Relaxed structures from a DFT study of an ordered monolayer of the alcohol C12H26O (R-OH → RO* + H*, R = dodecyl, H* on a surface anion) on bare α-Al2O3(0001)

They can include metastable forms, forms that only their symmetry keeps from distorting, and reference structures, such as a clean host or a free molecule. Many lattices were held, and may come from another functional. Learned potentials proposed many of the starting structures, and made any amorphous part.

A free molecule (12 C, 26 H and 1 O atoms), relaxed in rev-vdW-DF2:
39
pbc="F F F"
O 0.605 0.007 -7.896
C -0.302 0.001 -6.78
C 0.519 0.004 -5.505
C -0.35 0.002 -4.248
C 0.466 0 -2.955
C -0.396 -0.001 -1.692
C 0.419 -0.001 -0.399
C -0.443 -0.001 0.864
C 0.372 0 2.157
C -0.488 0 3.42
C 0.327 0.001 4.713
C -0.532 -0.003 5.978
C 0.296 -0.001 7.263
H 0.088 0.001 -8.721
H -0.951 -0.897 -6.812
H -0.959 0.893 -6.809
H 1.18 -0.881 -5.51
H 1.177 0.891 -5.51
H -1.015 -0.883 -4.259
H -1.015 0.887 -4.257
H 1.132 0.884 -2.942
H 1.132 -0.883 -2.945
H -1.062 -0.886 -1.705
H -1.062 0.882 -1.704
H 1.085 0.883 -0.387
H 1.084 -0.885 -0.387
H -1.109 -0.885 0.852
H -1.109 0.882 0.851
H 1.037 0.885 2.169
H 1.039 -0.883 2.17
H -1.155 0.883 3.408
H -1.154 -0.885 3.408
H 0.996 -0.881 4.725
H 0.991 0.886 4.726
H -1.201 0.877 5.966
H -1.193 -0.889 5.964
H 0.942 0.891 7.315
H 0.95 -0.887 7.313
H -0.342 -0.005 8.159

A free molecule (12 C, 26 H and 1 O atoms), relaxed in rev-vdW-DF2:
39
pbc="F F F"
O -0.417 -0.145 -7.996
C 0.375 -0.034 -6.804
C -0.452 -0.081 -5.525
C 0.408 -0.019 -4.261
C -0.413 -0.06 -2.972
C 0.439 0.004 -1.705
C -0.383 -0.042 -0.418
C 0.465 0.02 0.852
C -0.361 -0.027 2.138
C 0.485 0.037 3.409
C -0.341 -0.01 4.694
C 0.503 0.049 5.967
C -0.337 0.002 7.243
H -1.054 0.592 -8.009
H 1.068 -0.89 -6.842
H 0.988 0.889 -6.828
H -1.165 0.766 -5.525
H -1.058 -1.003 -5.527
H 1.124 -0.862 -4.264
H 1.02 0.903 -4.275
H -1.133 0.781 -2.971
H -1.022 -0.984 -2.957
H 1.161 -0.835 -1.708
H 1.046 0.929 -1.719
H -1.105 0.798 -0.415
H -0.991 -0.966 -0.406
H 1.072 0.944 0.841
H 1.187 -0.82 0.85
H -1.084 0.81 2.138
H -0.967 -0.953 2.149
H 1.09 0.963 3.399
H 1.21 -0.8 3.41
H -0.95 -0.935 4.704
H -1.062 0.829 4.697
H 1.111 0.972 5.956
H 1.222 -0.791 5.964
H 0.292 0.045 8.145
H -0.93 -0.926 7.291
H -1.042 0.848 7.283

A slab (8 Al, 12 C, 26 H and 13 O atoms), relaxed in rev-vdW-DF2 with the first 5 atoms held:
59
Lattice="4.4914 -1.5559 0 -0.8983 4.6676 0 0 0 42" pbc="T T F"
Al 0.001 0 1
O 2.917 -0.966 1.137
O 1.299 1.069 1.137
O 3.871 1.453 1.137
Al 0.899 2.593 2.002
Al 2.697 0.518 2.299
O -0.213 1.62 3.291
O 2.297 2.109 3.305
O 0.618 4.048 3.306
Al 4.488 -1.552 4.183
Al 0.91 2.592 4.638
O 3.127 -1.071 5.505
O 1.09 0.958 5.523
O 3.875 1.632 5.495
Al 2.662 0.516 6.43
Al -0.847 4.581 6.789
O 1.607 -0.484 7.636
O 2.49 1.964 7.64
O 4.165 -0.046 7.787
Al 1.041 2.622 8.37
H 3.558 -0.109 8.562
O 0.968 2.633 10.084
H 0.782 0.559 10.413
H 2.316 1.288 10.945
C 1.222 1.467 10.882
H 4.077 0.412 12.168
C 0.635 1.637 12.275
H -0.763 4.225 12.536
H 1.173 2.447 12.801
C 0.683 0.345 13.087
H 1.73 -0.01 13.156
H 3.557 -0.68 14.423
C 0.097 0.479 14.492
H 3.093 1.524 14.684
H 0.671 1.231 15.065
C 3.666 2.274 15.263
H 0.205 3.431 15.336
H 2.042 2.809 16.591
C 3.067 2.395 16.664
H 2.44 0.334 16.84
H 0.054 0.022 17.25
C 3.02 1.074 17.425
H 4.045 0.66 17.498
C 2.423 1.195 18.826
H 1.398 1.608 18.757
H 0.898 3.803 19.002
H 3.005 1.934 19.41
H 3.412 -0.542 19.635
C 2.385 -0.129 19.583
C 1.814 -0.024 20.997
H 0.783 0.377 20.952
H 0.308 2.58 21.165
H 2.401 0.711 21.578
C 0.905 3.311 21.74
H 1.934 2.908 21.764
C 0.364 3.414 23.165
H -0.673 3.793 23.172
H 0.364 2.434 23.67
H 1.871 -0.561 23.771

A slab (8 Al, 12 C, 26 H and 13 O atoms), relaxed in rev-vdW-DF2 with the first 5 atoms held:
59
Lattice="4.4914 -1.5559 0 -0.8983 4.6676 0 0 0 42" pbc="T T F"
Al 0.001 0 1
O 2.917 -0.966 1.137
O 1.299 1.069 1.137
O 3.871 1.453 1.137
Al 0.899 2.593 2.002
Al 2.695 0.518 2.297
O -0.218 1.625 3.303
O 2.3 2.11 3.307
O 0.613 4.042 3.29
Al 0.008 0.002 4.182
Al 0.895 2.585 4.637
O 3.071 -1.055 5.493
O 1.101 0.936 5.503
O -0.611 3.242 5.521
Al 2.709 0.549 6.432
Al 3.494 3.109 6.784
O 2.365 1.964 7.616
O 4.049 -0.035 7.651
O 1.465 -0.476 7.795
Al 0.849 2.452 8.37
H 1.665 0.091 8.576
O 0.875 2.442 10.083
H 2.929 -0.53 10.559
H 2.82 2.564 10.842
C 1.847 3.098 10.909
H 0.706 1.084 12.398
C 1.365 3.134 12.35
H 0.359 3.593 12.364
H 2.926 -0.861 12.925
H 2.332 1.336 13.048
C 1.312 1.767 13.02
C 0.738 1.836 14.435
H -0.287 2.252 14.39
H -0.786 4.438 14.584
H 1.325 2.559 15.033
H 1.72 0.086 15.239
C 0.696 0.502 15.173
H 3.57 -0.524 16.508
C 0.102 0.616 16.577
H 3.063 1.67 16.756
H 0.685 1.354 17.162
C 3.649 2.407 17.337
H 0.181 3.545 17.405
C 3.059 2.533 18.741
H 2.034 2.945 18.672
H 2.428 0.476 18.935
H 0.049 0.163 19.319
C 3.021 1.214 19.507
H -0.446 2.354 19.561
C 2.453 1.338 20.921
H 1.425 1.744 20.873
H 0.935 3.948 21.117
H 3.044 2.078 21.493
H 3.463 -0.396 21.706
C 2.437 0.015 21.681
C 1.902 0.139 23.107
H 0.867 0.523 23.113
H 1.003 3.833 23.624
H 2.517 0.836 23.701

A slab (8 Al, 12 C, 26 H and 13 O atoms), relaxed in rev-vdW-DF2 with the first 5 atoms held:
59
Lattice="4.4914 -1.5559 0 -0.8983 4.6676 0 0 0 42" pbc="T T F"
Al 0.001 0 1
O 2.917 -0.966 1.137
O 1.299 1.069 1.137
O 3.871 1.453 1.137
Al 0.899 2.593 2.002
Al 2.694 0.518 2.298
O -0.219 1.625 3.303
O 2.298 2.109 3.308
O 0.612 4.043 3.29
Al 0.006 0.002 4.183
Al 0.893 2.584 4.636
O 3.069 -1.052 5.492
O 1.097 0.934 5.503
O -0.612 3.243 5.52
Al 2.708 0.551 6.425
Al 3.489 3.112 6.788
O 2.355 1.961 7.597
O 4.039 -0.031 7.659
O 1.449 -0.485 7.811
Al 0.851 2.446 8.375
H 1.677 0.073 8.59
O 1.036 2.425 10.088
H 3.034 3.024 10.331
H 2.765 1.26 10.354
C 2.335 2.234 10.677
C 2.294 2.249 12.192
H 1.523 0.235 12.268
H 3.335 2.089 12.521
H 2.002 3.252 12.552
H 0.343 1.467 12.728
C 1.406 1.183 12.827
H 2.839 0.666 14.348
C 1.773 0.962 14.296
H 0.082 3.628 14.471
H 1.706 1.923 14.842
H 4.372 -1.336 15.043
C 0.945 -0.086 15.03
H 2.495 -0.63 16.432
C 1.431 -0.326 16.459
H -0.258 2.341 16.647
H 1.406 0.627 17.022
C -0.268 3.289 17.217
H 3.162 2.045 17.265
H 1.312 2.723 18.583
C 0.251 3.034 18.632
H 3.953 -0.523 18.818
H 0.241 3.982 19.203
C 3.943 0.424 19.391
H 2.882 0.737 19.433
H 1.016 1.402 20.774
C -0.044 1.72 20.81
H 2.761 2.833 20.984
H -0.056 2.665 21.386
C 3.632 -0.888 21.554
H 2.572 -0.576 21.568
C 4.11 -1.132 22.983
H 0.67 0.087 23.001
H 2.605 2.766 23.487
H 4.05 -0.209 23.584

A slab (24 Al, 24 C, 52 H and 38 O atoms), relaxed in rev-vdW-DF2 with the first 15 atoms held:
138
Lattice="2.6948 7.7793 0 -5.3896 6.2234 0 0 0 42" pbc="T T F"
Al -0.897 4.668 1
Al -5.389 6.224 1
Al -1.796 9.335 1
O -0.621 3.009 1.137
O -2.472 5.258 1.137
O 0.401 5.737 1.137
O -4.091 7.293 1.137
O -1.519 7.677 1.137
O 1.121 8.369 1.137
O -3.37 9.925 1.137
O -0.498 10.404 1.137
O -2.417 12.344 1.137
Al 0.899 2.594 2.002
Al -3.592 4.149 2.002
Al 0.001 7.261 2.002
Al -1.791 2.072 2.301
Al 1.793 5.187 2.3
Al -2.691 6.744 2.301
O -0.218 1.631 3.281
O -2.194 3.675 3.302
O 0.625 4.053 3.299
O -3.89 5.594 3.298
O -1.119 6.279 3.314
O 1.417 6.776 3.325
O -3.093 8.332 3.287
O -0.283 8.732 3.326
O -2 10.943 3.297
Al -0.001 0.047 4.216
Al -0.878 4.655 4.217
Al -1.829 9.313 4.201
Al -0.898 11.923 4.508
Al 0.024 7.27 4.664
Al -4.487 8.826 4.663
O -0.619 3.221 5.487
O 0.182 5.627 5.529
O -4.271 7.173 5.461
O -1.514 7.887 5.488
O 1.347 8.251 5.505
O -3.146 9.83 5.498
O -2.356 5.122 5.576
O -2.315 12.462 5.609
O -0.678 10.424 5.661
Al 1.74 5.169 6.512
Al -2.745 6.807 6.481
Al -1.71 2.037 6.635
Al -1.76 9.23 6.837
Al -0.791 4.591 6.852
Al -5.371 6.236 6.889
Al -3.498 4.158 7.068
O -3.792 5.775 7.64
O 1.573 6.637 7.645
O -2.939 8.213 7.65
O -0.227 8.84 7.642
O -0.318 1.541 7.709
O -1.986 3.571 7.681
O 0.716 4.166 7.669
O -2.117 10.864 7.734
O -1.22 6.205 7.761
Al 0.169 7.334 8.436
Al -4.447 8.78 8.42
H -1.803 6.007 8.534
H -2.434 10.924 8.659
H -0.808 4.517 10.109
O -0.004 7.277 10.122
O -4.274 8.882 10.134
H -2.636 7.586 10.235
C -3.149 8.36 10.838
H -1.936 5.678 10.877
C -0.958 5.172 10.986
H 1.132 5.734 10.957
H -2.397 9.166 10.995
C 0.142 6.228 11.062
H -4.165 5.843 11.428
H -1.792 2.472 11.496
H -0.094 0.692 11.917
H -3.009 3.624 12.081
H 0.124 6.682 12.069
C -4.469 6.581 12.2
C -3.501 7.768 12.196
C -2.002 3.212 12.292
C -0.963 4.328 12.255
H 0.041 3.889 12.392
H -2.544 7.453 12.653
H -3.905 8.563 12.851
H -0.226 8.451 13.042
H -2.632 11.783 12.964
H -1.13 5 13.12
C -4.482 5.906 13.578
H 1.573 6.725 13.567
C -2.006 2.529 13.659
H -1.372 9.644 13.661
C -2.8 12.554 13.743
H -3.466 5.525 13.799
C -0.363 9.218 13.828
H -1.002 2.102 13.852
H -4.683 6.677 14.349
H -2.157 3.298 14.443
H -3.626 10.01 14.524
H -1.153 6.66 14.658
H 0.583 4.973 15.085
C -2.759 11.896 15.124
H -2.339 7.838 15.227
C -0.302 8.568 15.209
C -3.798 10.788 15.294
H -1.747 11.489 15.313
C -1.319 7.45 15.417
H 0.719 8.173 15.38
H -2.923 12.672 15.898
H -4.603 8.235 16.035
H -0.454 9.349 15.98
H -2.068 4.903 16.234
H -0.436 3.172 16.555
C -3.795 10.135 16.676
C 0.571 2.782 16.802
H -3.29 6.055 16.776
C -1.266 6.827 16.811
H -2.784 9.742 16.898
C -2.268 5.687 16.992
H -0.242 6.455 17.007
H 1.394 4.681 17.449
H 2.508 7.976 17.52
H -1.456 7.611 17.571
H -0.319 10.885 17.796
H 1.229 9.111 17.952
C 0.533 2.121 18.18
C -0.469 0.969 18.26
C -2.238 5.057 18.384
H -3.846 7.973 18.439
H -1.567 12.015 18.359
C -3.226 3.9 18.532
H -1.213 4.703 18.599
H 0.281 2.88 18.946
H -2.457 5.836 19.139
H -0.487 11.226 19.536
C 2.132 8.117 19.648
H 1.414 7.281 19.664
H -4.974 6.171 19.975
H -0.892 1.078 20.396

A slab (24 Al, 24 C, 52 H and 38 O atoms), relaxed in rev-vdW-DF2 with the first 15 atoms held:
138
Lattice="1.7966 12.4468 0 -4.4914 1.5559 0 0 0 42" pbc="T T F"
Al -4.49 1.556 1
Al -0.897 4.668 1
Al -1.796 9.335 1
O -1.574 0.59 1.137
O -3.192 2.625 1.137
O -0.621 3.009 1.137
O -2.472 5.258 1.137
O 0.401 5.737 1.137
O -1.519 7.677 1.137
O 1.121 8.369 1.137
O -0.498 10.404 1.137
O -2.417 12.344 1.137
Al -3.592 4.149 2.002
Al 0.001 7.261 2.002
Al -0.897 11.929 2.002
Al -1.789 2.088 2.295
Al -2.698 6.74 2.308
Al 0.897 9.843 2.299
O -0.229 1.607 3.294
O -2.204 3.663 3.296
O -3.892 5.598 3.285
O -1.117 6.304 3.299
O -3.094 8.341 3.295
O -0.284 8.736 3.314
O -1.995 10.951 3.307
O 0.531 11.446 3.321
O -1.17 13.373 3.308
Al -4.463 1.581 4.2
Al -0.907 4.675 4.208
Al -1.815 9.309 4.207
Al -0.871 11.917 4.539
Al -3.593 4.189 4.645
Al -0.014 7.231 4.668
O -3.433 2.526 5.509
O -0.643 3.192 5.481
O -2.278 5.164 5.477
O 0.228 5.602 5.489
O -1.502 7.93 5.541
O -3.198 9.825 5.497
O -0.655 10.376 5.599
O -2.328 12.511 5.557
O 0.379 12.897 5.574
Al -1.837 2.168 6.461
Al 0.933 9.817 6.5
Al -2.711 6.697 6.579
Al -4.449 1.556 6.842
Al -0.884 4.668 6.82
Al -1.895 9.254 6.838
Al -0.893 11.888 7.257
O -2.898 1.122 7.638
O -2.056 3.562 7.625
O -3.871 5.734 7.656
O -1.287 6.192 7.667
O -2.998 8.195 7.692
O -2.193 10.825 7.663
O 0.691 11.313 7.661
O -0.36 1.554 7.788
O -0.281 8.856 7.77
Al -3.446 4.238 8.436
H -0.978 1.397 8.543
Al -0.015 7.071 8.461
H -0.188 9.381 8.601
O -3.558 4.002 10.125
O -0.096 7.464 10.127
H -2.26 13.744 10.087
H -1.043 1.794 10.414
H -2.149 7.219 10.507
C -0.023 1.719 10.871
H -0.972 5.039 10.891
C -1.171 7.176 11.03
C -4.144 1.806 11.066
H 0.144 11.945 11.448
H -3.143 1.764 11.532
H -2.881 11.466 11.457
C -0.988 5.815 11.683
H -1.188 7.971 11.801
H -0.127 2.197 11.862
C 1.129 11.975 11.954
H -3.063 5.513 12.202
H 0.005 5.791 12.168
H -1.87 3.352 12.433
C -2.955 12.112 12.355
C -2.078 5.466 12.698
H -1.943 12.138 12.804
H -0.449 9.89 12.893
H 0.977 12.571 12.876
H 1.035 7.857 12.995
C -1.866 4.068 13.275
C 0.557 9.94 13.354
H -2.092 6.215 13.514
H -0.854 4.009 13.721
H -2.59 1.508 13.917
H -3.91 3.667 13.882
C 0.952 8.551 13.855
H 0.458 10.62 14.224
C -2.892 3.612 14.311
H -2.533 10.151 14.314
H -1.054 7.971 14.412
H 0.378 5.899 14.566
C -2.623 2.185 14.794
C -0.048 8 14.873
H -1.613 2.139 15.246
H -2.888 4.302 15.176
H -0.163 0.11 15.331
C 0.3 6.612 15.41
H -1.463 12.007 15.404
H -0.128 8.708 15.721
C -3.648 1.653 15.793
H -3.189 8.194 15.88
H -1.726 6.087 15.952
H -0.368 3.98 16.117
C -1.532 12.686 16.277
C -0.724 6.092 16.421
H -3.702 2.334 16.665
H -0.529 12.679 16.747
H 0.941 10.544 16.785
H -2.064 10.052 16.926
C -0.41 4.697 16.96
H -0.791 6.802 17.269
C -2.555 12.131 17.267
H 0.6 4.695 17.412
H -2.434 4.208 17.536
H -1.072 2.072 17.709
C -2.197 10.738 17.786
C -1.426 4.205 17.991
H -2.653 12.828 18.123
H 0.273 8.562 18.221
H -1.215 10.779 18.296
H -2.73 8.059 18.401
C -1.111 2.809 18.528
C -3.241 10.153 18.737
H -1.47 4.928 18.829
H -0.132 2.791 19.035
H -1.871 2.468 19.249
C -2.876 8.757 19.242
H 1.114 9.282 19.595
H -1.937 8.778 19.821
H 0.829 6.782 19.89

A slab (24 Al, 24 C, 52 H and 38 O atoms), relaxed in rev-vdW-DF2 with the first 15 atoms held:
138
Lattice="2.6948 7.7793 0 -5.3896 6.2234 0 0 0 42" pbc="T T F"
Al -0.897 4.668 1
Al -5.389 6.224 1
Al -1.796 9.335 1
O -0.621 3.009 1.137
O -2.472 5.258 1.137
O 0.401 5.737 1.137
O -4.091 7.293 1.137
O -1.519 7.677 1.137
O 1.121 8.369 1.137
O -3.37 9.925 1.137
O -0.498 10.404 1.137
O -2.417 12.344 1.137
Al 0.899 2.594 2.002
Al -3.592 4.149 2.002
Al 0.001 7.261 2.002
Al -1.794 2.071 2.301
Al 1.795 5.188 2.3
Al -2.693 6.748 2.301
O -0.227 1.627 3.296
O -2.188 3.688 3.299
O 0.622 4.046 3.287
O -3.879 5.597 3.3
O -1.132 6.282 3.327
O 1.41 6.783 3.307
O -3.098 8.33 3.28
O -0.29 8.732 3.328
O -1.998 10.949 3.302
Al 0.002 0.023 4.206
Al -0.859 4.651 4.201
Al -1.839 9.31 4.217
Al -3.584 4.156 4.516
Al 0.888 2.592 4.664
Al -0.022 7.28 4.664
O -0.65 3.252 5.492
O 0.215 5.642 5.483
O -4.267 7.187 5.48
O -1.531 7.937 5.518
O 1.323 8.234 5.516
O -3.175 9.828 5.462
O -0.645 10.442 5.627
O -2.358 12.518 5.566
O -2.392 5.097 5.671
Al -1.754 2.029 6.508
Al -3.613 11.339 6.468
Al -2.704 6.844 6.652
Al 0.023 0.116 6.824
Al -0.822 4.767 6.838
Al -1.817 9.342 6.907
Al -3.622 4.216 7.094
O -0.375 1.63 7.628
O 0.656 4.253 7.631
O -2.201 10.946 7.644
O -3.891 5.826 7.679
O -1.247 6.289 7.662
O 1.541 6.724 7.734
O -2.988 8.302 7.739
O -0.246 8.929 7.664
O -2.032 3.628 7.753
Al 0.855 2.659 8.39
Al -0.104 7.361 8.447
H 1.998 6.314 8.51
H -1.85 3.348 8.679
O 0.305 2.751 10.023
H -5.071 6.076 10.015
O 0.167 7.163 10.12
H -2.535 9.979 10.531
H -2.889 12.347 10.839
H 1.106 8.855 10.918
C -2.87 13.453 10.919
H 0.569 4.584 10.982
C 1.086 7.753 11.032
C 0.787 3.505 11.126
H -2.913 8.418 11.279
H -2.745 6.121 11.352
C -3.112 9.504 11.353
H 0.228 3.184 12.029
H -3.218 4.579 12.085
H 0.722 7.537 12.054
H -0.532 10.112 12.124
C -3.301 5.677 12.201
C -4.77 6.095 12.157
H -4.832 7.195 12.255
C -2.612 10.014 12.703
H -1.027 8.569 12.813
H -2.76 11.107 12.786
H -0.591 6.104 12.904
C -1.146 9.662 12.929
H -2.581 13.467 13.055
C -2.666 6.105 13.527
H -3.225 9.564 13.509
H -1.124 4.59 13.637
H -2.747 7.205 13.625
H -1.215 2.332 13.661
C -1.21 5.69 13.723
C -0.591 10.085 14.285
H -3.271 5.693 14.36
H 0.959 8.578 14.357
H -0.688 11.181 14.407
H 1.437 6.196 14.54
C 0.868 9.675 14.475
C -0.66 6.139 15.078
H -1.206 9.637 15.091
H 0.906 4.65 15.208
H -0.765 7.238 15.17
H -4.559 8.561 15.202
C 0.796 5.746 15.324
C -1.243 2.305 15.824
H -1.327 3.402 15.947
H -1.292 5.714 15.883
H -5.09 7.011 15.856
C 0.214 1.882 16.003
H -1.976 12.461 16.192
H 0.84 9.643 16.637
C 1.31 6.163 16.702
H 1.196 7.258 16.819
H -2.515 8.53 16.785
H -2.509 10.903 16.828
C -2.626 11.996 16.96
H -3.066 6.955 17.357
C -4.6 8.48 17.367
H 0.712 3.351 17.513
H 0.666 5.711 17.482
C -3.149 8.042 17.552
H -2.696 4.667 17.85
H 0.165 1.802 18.161
C -2.126 12.393 18.349
H -0.486 8.373 18.371
H -4.934 5.707 18.477
H -0.545 10.898 18.526
C -3.367 4.211 18.598
C -2.592 8.35 18.942
H -1.052 6.806 18.983
C -1.143 7.896 19.117
H -2.671 9.436 19.132
H -2.777 11.93 19.115
H -3.02 4.526 19.595
H -3.23 7.86 19.702
H -0.753 8.148 20.116

A slab (24 Al, 24 C, 52 H and 38 O atoms), relaxed in rev-vdW-DF2 with the first 15 atoms held:
138
Lattice="1.7966 12.4468 0 -4.4914 1.5559 0 0 0 42" pbc="T T F"
Al -4.49 1.556 1
Al -0.897 4.668 1
Al -1.796 9.335 1
O -1.574 0.59 1.137
O -3.192 2.625 1.137
O -0.621 3.009 1.137
O -2.472 5.258 1.137
O 0.401 5.737 1.137
O -1.519 7.677 1.137
O 1.121 8.369 1.137
O -0.498 10.404 1.137
O -2.417 12.344 1.137
Al -3.592 4.149 2.002
Al 0.001 7.261 2.002
Al -0.897 11.929 2.002
Al -1.793 2.08 2.296
Al -2.696 6.743 2.304
Al 0.898 9.849 2.299
O -0.223 1.618 3.299
O -2.198 3.674 3.292
O -3.879 5.601 3.295
O -1.121 6.298 3.306
O -3.093 8.34 3.299
O -0.284 8.719 3.306
O -2.006 10.952 3.305
O 0.512 11.442 3.307
O -1.176 13.375 3.297
Al -4.474 1.563 4.188
Al -0.902 4.674 4.185
Al -1.801 9.318 4.196
Al -3.594 4.178 4.64
Al -0.892 11.911 4.592
Al -0.009 7.252 4.657
O -3.378 2.531 5.49
O -0.652 3.234 5.48
O -2.293 5.142 5.536
O 0.233 5.62 5.486
O -1.512 7.91 5.541
O -3.197 9.84 5.503
O -0.676 10.31 5.544
O -2.381 12.557 5.523
O 0.395 12.909 5.505
Al -1.788 2.074 6.394
Al 0.925 9.868 6.443
Al -2.701 6.732 6.588
Al 0 0.068 6.817
Al -0.864 4.725 6.762
Al -1.873 9.3 6.8
O -0.426 1.618 7.614
O -2.96 1.203 7.662
O -2.07 3.593 7.731
O 0.587 4.218 7.68
O -1.287 6.201 7.672
O -2.976 8.232 7.685
O -0.271 8.872 7.75
O -2.2 10.856 7.684
O 0.672 11.331 7.675
Al -0.912 11.972 7.744
Al -3.693 4.194 8.359
Al -0.004 7.097 8.433
H -1.721 3.125 8.523
H -0.16 9.369 8.593
O -3.523 3.872 10.039
H -2.232 13.637 10.05
O -0.087 7.495 10.105
H -0.987 1.646 10.398
H -2.134 7.201 10.476
C 0.035 1.6 10.837
H -0.93 5.031 10.807
C -4.076 1.691 11.035
C -1.156 7.163 10.998
H -2.828 11.356 11.426
H -3.062 1.645 11.472
H 0.216 11.853 11.47
C -0.951 5.788 11.618
H -0.027 2.093 11.824
H -1.188 7.933 11.793
C 1.217 11.867 11.948
H -3.02 5.446 12.141
H 0.046 5.763 12.095
H -1.811 3.291 12.338
C -2.879 11.996 12.33
C -2.03 5.403 12.631
H -1.862 12.004 12.768
H -0.374 9.793 12.881
H 1.096 12.459 12.878
H 1.088 7.744 12.953
C -1.798 3.999 13.187
C 0.636 9.827 13.333
H -2.05 6.138 13.459
H -0.779 3.942 13.617
H -2.513 1.428 13.817
H -3.831 3.59 13.827
C 1.019 8.43 13.819
C -2.805 3.529 14.237
H 0.553 10.502 14.209
H -2.461 10.016 14.271
H -0.987 7.866 14.39
H 0.423 5.778 14.516
C -2.53 2.097 14.7
C 0.024 7.882 14.842
H -1.513 2.045 15.135
H -2.787 4.21 15.109
H -0.063 0.028 15.267
H -1.38 11.914 15.295
C 0.364 6.487 15.365
C -3.54 1.559 15.712
H -0.041 8.584 15.697
H -3.119 8.055 15.821
H -1.66 5.982 15.933
H -0.319 3.858 16.06
C -1.427 12.585 16.176
C -0.65 5.972 16.387
H -3.576 2.231 16.591
H -0.416 12.565 16.626
H 1.05 10.461 16.719
H -1.981 9.948 16.81
C -0.344 4.568 16.909
H -0.697 6.675 17.242
C -2.436 12.03 17.18
H -3.82 6.108 17.349
H -2.365 4.094 17.507
H -1.02 1.942 17.638
C -2.085 10.628 17.679
C -1.352 4.076 17.949
H -2.507 12.72 18.046
H 0.388 8.474 18.155
H -1.092 10.651 18.168
H -2.645 7.951 18.283
C -1.043 2.671 18.466
C -3.115 10.049 18.649
H -1.377 4.79 18.795
H -0.058 2.639 18.962
C -2.757 8.644 19.134
H -1.797 2.328 19.192
H 1.269 9.172 19.516
H -1.802 8.646 19.686
H 0.96 6.675 19.8

A slab (16 Al, 12 C, 26 H and 25 O atoms), relaxed in rev-vdW-DF2 with the first 10 atoms held:
79
Lattice="2.6948 7.7793 0 -4.4914 1.5559 0 0 0 42" pbc="T T F"
Al -4.49 1.556 1
Al -0.897 4.668 1
O -1.574 0.59 1.137
O -3.192 2.625 1.137
O -0.621 3.009 1.137
O -2.472 5.258 1.137
O 0.401 5.737 1.137
O -1.519 7.677 1.137
Al -3.592 4.149 2.002
Al 0.001 7.261 2.002
Al -1.8 2.067 2.301
Al -2.69 6.751 2.303
O -0.197 1.618 3.297
O -2.158 3.674 3.322
O 0.628 4.035 3.302
O -1.138 6.281 3.322
O 1.381 6.783 3.28
O -0.303 8.739 3.31
Al -0.854 4.675 4.237
Al 2.646 7.759 4.224
Al -3.57 4.143 4.518
Al -0.028 7.283 4.673
O -1.389 0.511 5.455
O 0.2 5.638 5.481
O -1.538 7.946 5.509
O -3.335 2.656 5.617
O -0.535 3.186 5.573
O -2.353 5.077 5.648
Al -1.799 1.972 6.521
Al 1.803 5.31 6.661
Al -0.83 4.847 6.879
Al 2.68 7.777 6.933
Al 0.861 2.66 7.091
O -2.952 1.165 7.695
O -0.392 1.601 7.651
O -2.027 3.634 7.723
O 0.635 4.273 7.677
O -1.257 6.34 7.667
O 1.469 6.761 7.683
Al -0.017 7.357 8.46
H -1.885 3.332 8.646
H -1.838 5.325 10.043
H 0.724 5.304 10.122
O -0.035 7.264 10.176
H -0.578 3.24 10.78
C 0.094 5.964 10.756
H -3.075 3.055 10.927
C -1.261 5.299 10.989
C -1.134 3.867 11.51
H -1.84 5.908 11.706
H 0.628 6.064 11.72
C -2.474 3.21 11.85
H -1.795 1.153 11.942
H -1.545 8.77 12.138
H -0.502 3.872 12.42
H -3.064 3.908 12.475
C -2.324 1.879 12.586
C -3.654 1.271 13.034
H -0.152 7.082 13.39
H -1.682 2.045 13.475
H 1.773 5.433 13.472
H -4.248 2.033 13.573
C -0.774 7.822 13.926
H -1.275 5.15 14.395
C -2.08 7.153 14.361
H 0.698 3.416 14.573
H -0.193 8.106 14.827
H 1.84 6.279 15.02
C -1.86 5.813 15.063
H -2.341 3.1 15.394
C -3.15 5.099 15.467
H -0.368 1.311 15.653
H -1.228 5.965 15.961
C -2.906 3.73 16.105
H 0.765 4.181 16.165
C 0.301 1.455 16.518
H -3.978 2.016 16.942
H -2.25 3.854 16.987
H -0.255 2.035 17.273

A slab (16 Al, 12 C, 26 H and 25 O atoms), relaxed in rev-vdW-DF2 with the first 10 atoms held:
79
Lattice="2.6948 7.7793 0 -4.4914 1.5559 0 0 0 42" pbc="T T F"
Al -4.49 1.556 1
Al -0.897 4.668 1
O -1.574 0.59 1.137
O -3.192 2.625 1.137
O -0.621 3.009 1.137
O -2.472 5.258 1.137
O 0.401 5.737 1.137
O -1.519 7.677 1.137
Al -3.592 4.149 2.002
Al 0.001 7.261 2.002
Al -1.8 2.067 2.302
Al -2.689 6.751 2.304
O -0.197 1.617 3.297
O -2.157 3.674 3.321
O 0.629 4.035 3.303
O -1.137 6.282 3.323
O 1.381 6.783 3.28
O -0.303 8.738 3.312
Al -0.853 4.675 4.236
Al 2.646 7.759 4.225
Al -3.569 4.143 4.517
Al -0.03 7.284 4.674
O -1.387 0.509 5.456
O 0.202 5.64 5.482
O -1.54 7.946 5.512
O -3.333 2.657 5.615
O -0.534 3.187 5.57
O -2.352 5.075 5.646
Al -1.794 1.972 6.516
Al 1.802 5.316 6.667
Al -0.83 4.846 6.874
Al 2.686 7.778 6.938
Al 0.867 2.66 7.088
O -2.942 1.159 7.681
O -0.386 1.604 7.651
O -2.023 3.634 7.723
O 0.637 4.275 7.671
O -1.259 6.337 7.664
O 1.475 6.767 7.706
Al -0.026 7.351 8.466
H -1.875 3.329 8.643
H -0.181 4.649 10.045
H -2.077 6.358 10.179
O -0.203 7.297 10.172
C -1.151 6.427 10.788
H -2.447 3.914 10.923
H -0.619 2.186 10.982
C -0.574 5.031 11.009
C -1.576 4.04 11.602
H 0.305 5.113 11.674
H -1.447 6.868 11.758
C -0.959 2.675 11.919
H -2.78 1.506 12.043
H 1.716 7.622 12.188
H -0.046 2.834 12.524
H -2.001 4.466 12.532
C -1.899 1.734 12.671
C 1.462 8.203 13.095
H 1.527 5.483 13.487
H -0.395 7.187 13.507
H -0.277 0.643 13.608
H -2.278 2.26 13.57
C 0.575 7.357 14.009
C 1.172 6.002 14.399
H -0.719 4.965 14.48
H 1.113 3.22 14.615
H 0.341 7.93 14.928
H 2.069 6.154 15.029
C 0.171 5.103 15.125
H -1.178 2.706 15.493
C 0.721 3.732 15.517
H -3.869 2.479 15.724
H -0.196 5.622 16.033
C -0.325 2.836 16.183
H -2.902 5.413 16.192
C 0.217 1.467 16.594
H -0.569 0.838 17.041
H -0.731 3.356 17.071
H -3.459 3.121 17.329
